Relaxed surfaces of Si3Pt4Rh2 (I4/mmm)

Miller indices refer to the conventional cell with roughly a = 4.0 Å, c = 17.2 Å. A slab's termination, or an adsorbate's site, needn't be the most stable one. Unless it was free, the lattice is the bulk crystal's, which may come from another functional.

A (001) slab (8 Pt, 4 Rh and 6 Si atoms), relaxed in r2SCAN:
18
Lattice="5.6473 0 0 0 5.6473 0 0 0 22.7992" pbc="T T F"
Si 0 0 7.489
Pt 1.447 1.447 8.605
Pt 4.201 1.447 8.605
Pt 1.447 4.201 8.605
Pt 4.201 4.201 8.605
Si 2.824 0 10.052
Si 0 2.824 10.057
Rh 1.41 1.412 11.4
Rh 4.238 1.412 11.4
Rh 1.41 4.235 11.4
Rh 4.238 4.235 11.4
Si 0 0 12.742
Si 2.824 2.824 12.747
Pt 1.447 1.377 14.194
Pt 4.201 1.377 14.194
Pt 1.447 4.27 14.194
Pt 4.201 4.27 14.194
Si 0 2.824 15.31

A (001) slab with H added as an adsorbate (1 H, 8 Pt, 4 Rh and 6 Si atoms), relaxed in r2SCAN with the first 11 atoms held:
19
Lattice="5.6473 0 0 0 5.6473 0 0 0 22.7992" pbc="T T F"
Si 0 0 6.239
Pt 1.447 1.447 7.355
Pt 4.201 1.447 7.355
Pt 1.447 4.201 7.355
Pt 4.201 4.201 7.355
Si 2.824 0 8.802
Si 0 2.824 8.807
Rh 1.41 1.412 10.15
Rh 4.238 1.412 10.15
Rh 1.41 4.235 10.15
Rh 4.238 4.235 10.15
Si 0.015 0 11.482
Si 2.828 2.824 11.472
Pt 4.22 1.384 12.937
Pt 4.22 4.264 12.937
Pt 1.475 1.389 13
Pt 1.475 4.259 13
H 1.834 0 14.03
Si 5.636 2.824 14.087

A (001) slab with H added as an adsorbate (1 H, 8 Pt, 4 Rh and 6 Si atoms), relaxed in r2SCAN with the first 11 atoms held:
19
Lattice="5.6473 0 0 0 5.6473 0 0 0 22.7992" pbc="T T F"
Si 0 0 6.239
Pt 1.447 1.447 7.355
Pt 4.201 1.447 7.355
Pt 1.447 4.201 7.355
Pt 4.201 4.201 7.355
Si 2.824 0 8.802
Si 0 2.824 8.807
Rh 1.41 1.412 10.15
Rh 4.238 1.412 10.15
Rh 1.41 4.235 10.15
Rh 4.238 4.235 10.15
Si 0 0.013 11.469
Si 2.824 2.832 11.482
Pt 1.443 1.393 12.942
Pt 4.205 1.393 12.942
Pt 1.429 4.292 12.994
Pt 4.218 4.292 12.994
H 2.824 4.643 14.011
Si 0 2.803 14.092

A (001) slab with H added as an adsorbate (1 H, 8 Pt, 4 Rh and 6 Si atoms), relaxed in r2SCAN with the first 11 atoms held:
19
Lattice="5.6473 0 0 0 5.6473 0 0 0 22.7992" pbc="T T F"
Si 0 0 6.239
Pt 1.447 1.447 7.355
Pt 4.201 1.447 7.355
Pt 1.447 4.201 7.355
Pt 4.201 4.201 7.355
Si 2.824 0 8.802
Si 0 2.824 8.807
Rh 1.41 1.412 10.15
Rh 4.238 1.412 10.15
Rh 1.41 4.235 10.15
Rh 4.238 4.235 10.15
Si 0.016 0.013 11.471
Si 2.827 2.837 11.474
Pt 1.486 1.422 12.948
Pt 4.236 1.415 12.925
Pt 4.245 4.308 12.936
Pt 1.524 4.352 12.998
Si 0.027 2.851 14.045
H 2.009 4.831 14.439

A (001) slab with S added as an adsorbate (8 Pt, 4 Rh, 1 S and 6 Si atoms), relaxed in r2SCAN with the first 11 atoms held:
19
Lattice="5.6473 0 0 0 5.6473 0 0 0 22.7992" pbc="T T F"
Si 0 0 6.239
Pt 1.447 1.447 7.355
Pt 4.201 1.447 7.355
Pt 1.447 4.201 7.355
Pt 4.201 4.201 7.355
Si 2.824 0 8.802
Si 0 2.824 8.807
Rh 1.41 1.412 10.15
Rh 4.238 1.412 10.15
Rh 1.41 4.235 10.15
Rh 4.238 4.235 10.15
Si 0 0 11.436
Si 2.824 2.824 11.439
Pt 1.446 1.377 12.974
Pt 4.202 1.377 12.974
Pt 1.446 4.271 12.974
Pt 4.202 4.271 12.974
Si 0 2.824 14.09
S 2.824 0 14.483

A (001) slab with S added as an adsorbate (8 Pt, 4 Rh, 1 S and 6 Si atoms), relaxed in r2SCAN with the first 11 atoms held:
19
Lattice="5.6473 0 0 0 5.6473 0 0 0 22.7992" pbc="T T F"
Si 0 0 6.239
Pt 1.447 1.447 7.355
Pt 4.201 1.447 7.355
Pt 1.447 4.201 7.355
Pt 4.201 4.201 7.355
Si 2.824 0 8.802
Si 0 2.824 8.807
Rh 1.41 1.412 10.15
Rh 4.238 1.412 10.15
Rh 1.41 4.235 10.15
Rh 4.238 4.235 10.15
Si 5.644 0.008 11.476
Si 2.82 2.826 11.481
Pt 4.195 1.394 12.925
Pt 1.435 4.274 12.921
Pt 4.197 4.282 12.932
Pt 1.432 1.388 12.951
Si 0.041 2.789 14.143
S 4.47 3.963 15.351

A (001) slab (8 Pt, 4 Rh and 6 Si atoms), relaxed in HSE06+D4 with the first 11 atoms held:
18
Lattice="5.6473 0 0 0 5.6473 0 0 0 22.7992" pbc="T T F"
Si 0 0 6.239
Pt 1.447 1.447 7.355
Pt 4.201 1.447 7.355
Pt 1.447 4.201 7.355
Pt 4.201 4.201 7.355
Si 2.824 0 8.802
Si 0 2.824 8.807
Rh 1.41 1.412 10.15
Rh 4.238 1.412 10.15
Rh 1.41 4.235 10.15
Rh 4.238 4.235 10.15
Si 0 0 11.428
Si 2.824 2.824 11.428
Pt 1.446 1.377 12.889
Pt 4.202 1.377 12.889
Pt 1.446 4.27 12.889
Pt 4.202 4.27 12.889
Si 0 2.824 13.964

A (001) slab with H added as an adsorbate (1 H, 8 Pt, 4 Rh and 6 Si atoms), relaxed in HSE06+D4 with the first 11 atoms held:
19
Lattice="5.6473 0 0 0 5.6473 0 0 0 22.7992" pbc="T T F"
Si 0 0 6.239
Pt 1.447 1.447 7.355
Pt 4.201 1.447 7.355
Pt 1.447 4.201 7.355
Pt 4.201 4.201 7.355
Si 2.824 0 8.802
Si 0 2.824 8.807
Rh 1.41 1.412 10.15
Rh 4.238 1.412 10.15
Rh 1.41 4.235 10.15
Rh 4.238 4.235 10.15
Si 0 0.019 11.42
Si 2.824 2.837 11.432
Pt 1.44 1.414 12.901
Pt 4.208 1.414 12.901
Pt 1.437 4.321 12.941
Pt 4.211 4.321 12.941
H 2.824 4.724 13.949
Si 0 2.841 13.996

A (001) slab with S added as an adsorbate (8 Pt, 4 Rh, 1 S and 6 Si atoms), relaxed in HSE06+D4 with the first 11 atoms held:
19
Lattice="5.6473 0 0 0 5.6473 0 0 0 22.7992" pbc="T T F"
Si 0 0 6.239
Pt 1.447 1.447 7.355
Pt 4.201 1.447 7.355
Pt 1.447 4.201 7.355
Pt 4.201 4.201 7.355
Si 2.824 0 8.802
Si 0 2.824 8.807
Rh 1.41 1.412 10.15
Rh 4.238 1.412 10.15
Rh 1.41 4.235 10.15
Rh 4.238 4.235 10.15
Si 0 0 11.387
Si 2.824 2.824 11.389
Pt 1.449 1.374 12.926
Pt 4.199 1.374 12.926
Pt 1.449 4.273 12.926
Pt 4.199 4.273 12.926
Si 0 2.824 14.002
S 2.824 0 14.411
